Relaxed point defects in CoW4B4 (C2/m)

Each is one defect in a periodic cell, named by the atoms that it adds and removes. Nearby atoms may have rearranged, and its site needn't be the most stable one. Unless it was free, the lattice is the bulk crystal's, which may come from another functional.

One interstitial H atom (B12Co3HW12), relaxed in r2SCAN with the lattice free:
28
Lattice="0 9.57 0 -4.2023 -14.355 -0.0188 5.966 28.71 6.9579" pbc="T T T"
Co -4.171 -7.98 0.014
W -2.419 -6.377 1.119
W -2.419 -0.012 1.119
B -0.715 1.59 1.088
B -0.686 4.757 1.12
B -0.686 7.993 1.12
W -2.438 -3.195 1.182
B -1.757 1.59 2.647
B -1.748 -1.592 2.662
B -1.748 4.772 2.662
W -0.001 6.375 2.692
W -0.008 9.569 2.688
W -0.008 12.752 2.688
W 1.773 11.16 4.234
W 1.759 14.352 4.238
W 1.759 17.538 4.238
B 3.499 19.15 4.267
B 3.499 22.31 4.267
B 3.499 25.515 4.271
B 2.426 15.945 5.812
B 2.455 19.136 5.84
B 2.455 22.324 5.84
W 4.168 23.868 5.768
W 4.168 27.162 5.768
W 4.177 30.3 5.812
H 4.521 25.515 6.569
Co 1.77 17.531 6.933
Co 1.77 23.93 6.933
